Relaxed crystal structures

CaGa2P2 (P63/mmc), relaxed in HSE06:
{"group": "P6_3/mmc", "cell": {"a": 3.846, "c": 16.458}, "sites": [["Ca", "2a", 0, 0, 0], ["Ga", "4f", "2/3", "1/3", 0.1752], ["P", "4f", "1/3", "2/3", 0.115]]}

K2PdP2 (Cmcm), relaxed in HSE06:
{"group": "Cmcm", "cell": {"a": 6.375, "b": 14.142, "c": 5.942}, "sites": [["Pd", "4a", 0, 0, 0], ["P", "8g", 0.1691, 0.1099, 0.25], ["K", "4c", 0, 0.4236, 0.25], ["K", "4c", 0, 0.7879, 0.25]]}

HfCu2P2 (P-3m1), relaxed in HSE06:
{"group": "P-3m1", "cell": {"a": 3.801, "c": 6.169}, "sites": [["Hf", "1a", 0, 0, 0], ["Cu", "2d", "1/3", "2/3", 0.3659], ["P", "2d", "1/3", "2/3", 0.7567]]}

SrBe2P2 (P-3m1), relaxed in HSE06:
{"group": "P-3m1", "cell": {"a": 3.8, "c": 6.901}, "sites": [["Sr", "1a", 0, 0, 0], ["Be", "2d", "1/3", "2/3", 0.382], ["P", "2d", "1/3", "2/3", 0.7046]]}

CaGa2P2 (R-3m), relaxed in HSE06:
{"group": "R-3m", "cell": {"a": 3.853, "c": 24.632}, "sites": [["Ca", "3a", 0, 0, 0], ["Ga", "6c", 0, 0, 0.4502], ["P", "6c", 0, 0, 0.2566]]}

CaAl2P2 (P63/mmc), relaxed in HSE06:
{"group": "P6_3/mmc", "cell": {"a": 3.829, "c": 16.787}, "sites": [["Ca", "2a", 0, 0, 0], ["Al", "4f", "2/3", "1/3", 0.173], ["P", "4f", "1/3", "2/3", 0.1133]]}

SrAl2P2 (P63/mmc), relaxed in HSE06:
{"group": "P6_3/mmc", "cell": {"a": 3.897, "c": 17.272}, "sites": [["Sr", "2a", 0, 0, 0], ["Al", "4f", "2/3", "1/3", 0.1753], ["P", "4f", "1/3", "2/3", 0.1191]]}

K2SiP2 (Ibam), relaxed in HSE06:
{"group": "Ibam", "cell": {"a": 6.881, "b": 12.972, "c": 6.112}, "sites": [["Si", "4a", 0, 0, 0.25], ["P", "8j", 0.1639, 0.0957, 0], ["K", "8j", 0.1615, 0.3541, 0]]}

CaAl2P2 (R-3m), relaxed in HSE06:
{"group": "R-3m", "cell": {"a": 3.836, "c": 25.122}, "sites": [["Ca", "3a", 0, 0, 0], ["Al", "6c", 0, 0, 0.4488], ["P", "6c", 0, 0, 0.2577]]}
